Relaxed surfaces of CeHf3O8 (P1)

Miller indices refer to the conventional cell with roughly a = 5.2 Å, b = 5.2 Å, c = 5.3 Å, alpha = 91.4°, beta = 90.4°, gamma = 91.7°. A slab's termination, or an adsorbate's site, needn't be the most stable one. Unless it was free, the lattice is the bulk crystal's, which may come from another functional.

A (001) slab (2 Ce, 6 Hf and 16 O atoms), relaxed in r2SCAN with the first 8 atoms held:
24
Lattice="5.1541 0 0 -0.1423 5.1734 0 0 0 26.0376" pbc="T T F"
Hf 2.372 2.542 11.508
Ce 4.974 5.054 11.753
O 4.05 3.117 12.514
O 1.459 1.251 12.939
O 1.366 3.775 13.099
O 4.134 0.667 13.69
Hf -0.001 2.478 14.175
Hf 2.292 5.086 14.477
O 1.155 3.943 7.965
O 3.82 1.234 8.213
Hf -0.025 2.666 8.91
Hf 2.395 5.152 9.084
O 3.636 3.651 9.832
O 1.112 1.308 9.905
O 1.125 3.798 10.494
O 3.387 0.871 10.888
O 3.538 3.376 15.119
O 1.066 1.17 15.39
O 1.049 3.739 15.788
O 3.428 0.802 16.25
Hf 2.351 2.424 16.748
Ce 4.927 5.014 17.219
O 3.477 3.593 17.907
O 1.058 1.444 17.983

A (11-1) slab (4 Ce, 12 Hf and 32 O atoms), relaxed in r2SCAN with the first 21 atoms held:
48
Lattice="7.3227 0 0 3.6324 6.4185 0 0 0 26.8252" pbc="T T F"
O 1.055 0.677 11.252
O 7.022 3.822 11.315
O 3.498 4.271 11.367
Hf 5.376 5.058 11.938
Ce 3.44 1.931 11.967
O 7.17 6.195 11.953
Hf 8.793 4.93 12.09
Hf 6.983 1.905 12.215
O 8.885 2.916 12.75
O 6.246 0.056 12.863
O 5.206 3.078 13.012
O 5.284 5.8 13.814
O 3.264 1.584 14.327
O 8.251 4.857 14.264
O 7.062 2.033 14.379
Hf 1.618 2.82 14.949
O 3.412 3.957 14.964
Ce 10.637 6.112 14.979
Hf 5.035 2.692 15.102
Hf 6.858 6.086 15.226
O 5.126 0.678 15.762
O 9.136 3.937 7.878
O 3.499 0.207 8.439
O 4.85 2.886 8.38
O 10.754 6.166 8.393
Ce 7.3 4.246 8.837
Hf 5.449 0.995 8.954
O 7.341 2.074 8.957
Hf 3.401 4.162 9.131
Hf 1.553 0.708 9.208
O 5.342 5.142 9.778
O 2.647 2.323 9.958
O 8.918 5.325 10.066
O 5.442 1.564 10.859
O 6.109 4.235 15.977
O 1.445 0.915 16.088
O 8.775 3.567 16.853
O 10.508 5.817 17.229
O 4.554 2.611 17.407
O 6.937 6.241 17.42
Hf 5.26 0.496 17.864
Hf 1.319 0.575 18.09
Ce 6.77 3.981 18.112
Hf 2.984 3.823 18.185
O 6.855 1.637 18.532
O 4.94 5.041 18.88
O 2.302 2.104 18.97
O 8.77 5.134 18.981

A (-111) slab (4 Ce, 12 Hf and 32 O atoms), relaxed in r2SCAN with the first 22 atoms held:
48
Lattice="7.2029 0 0 3.4652 6.5103 0 0 0 26.8792" pbc="T T F"
O 3.498 6.405 11.139
O 5.621 3.165 11.312
Hf 5.338 5.363 11.752
Hf 7.184 1.858 11.943
Ce 3.595 2.127 11.899
O 8.764 3.144 12.017
Hf 9.073 5.215 12.063
O 5.391 0.731 12.638
O 3.752 4.383 12.752
O 7.063 5.125 12.775
O 1.52 0.664 13.052
O 6.634 2.491 13.827
O 3.619 2.038 14.158
O 9.207 5.308 14.331
Hf 5.459 0.995 14.771
Ce 7.181 4.27 14.918
Hf 3.567 4 14.962
O 5.148 5.287 15.035
Hf 1.991 0.847 15.082
O 1.774 2.874 15.657
O 3.873 0.015 15.77
O 7.184 0.757 15.794
O 2.761 4.681 7.684
O 1.98 0.884 8.127
O 6.994 4.204 8.111
O 5.121 1.073 8.558
Hf 8.929 3.414 8.8
Ce 3.418 6.394 8.819
Hf 6.921 6.264 8.859
Hf 5.567 3.069 9.213
O 5.193 5.086 9.62
O 7.358 2.173 9.734
O 3.479 2.939 9.717
O 8.664 5.065 9.978
O 3.122 0.297 10.734
O 5.116 2.795 15.983
O 3.144 4.651 16.816
O 7.141 4.209 17.04
O 2.095 0.914 17.386
Hf 1.846 3.201 17.873
Hf 7.13 6.057 17.908
O 5.211 0.938 17.985
Hf 5.468 3.034 18.005
Ce 3.503 6.447 18.069
O 7.314 2.26 18.665
O 5.434 5.114 18.69
O 3.594 2.882 18.755
O 8.737 5.035 18.82

A (1-11) slab (4 Ce, 12 Hf and 32 O atoms), relaxed in r2SCAN with the first 20 atoms held:
48
Lattice="7.2029 0 0 3.4958 6.4343 0 0 0 26.8054" pbc="T T F"
O 7.248 4.32 11.256
Hf 7.063 2.114 11.661
Hf 5.366 5.253 11.798
Hf 8.834 5.596 11.83
Ce 3.474 2.248 11.899
O 3.356 4.554 11.96
O 3.498 0.098 12.596
O 5.5 3.157 12.67
O 6.513 0.564 12.907
O 1.44 2.489 12.894
O 5.149 5.415 13.899
O 8.481 5.003 13.978
O 3.631 2.228 14.31
Hf 3.446 0.022 14.715
Hf 1.749 3.161 14.852
Hf 5.217 3.505 14.884
Ce 7.06 0.156 14.953
O 6.942 2.463 15.014
O 3.377 4.441 15.65
O 1.883 1.066 15.724
O 1.763 3.042 7.746
O 5.014 2.795 7.904
O 0.092 0.098 8.002
O 3.496 0.223 8.35
Hf 3.459 4.06 8.59
Hf 5.514 0.94 8.74
Hf 1.697 1.214 8.811
Ce 7.084 4.292 8.769
O 7.115 2.215 9.537
O 9.078 5.233 9.477
O 5.059 4.706 9.734
O 3.007 2.593 9.822
O 5.266 1.033 10.743
O 1.457 0.689 10.846
O 5.03 0.508 15.844
O 6.431 4.922 15.947
O 8.647 3.325 16.868
O 4.885 2.928 16.98
O 7.19 0.166 17.214
Hf 5.343 1.028 17.818
Hf 1.565 1.518 17.847
Hf 3.279 4.354 17.849
O 3.331 0.501 18.085
Ce 6.808 4.459 18.133
O 8.859 5.448 18.55
O 6.897 2.19 18.695
O 4.922 4.959 18.836
O 2.676 2.818 18.976
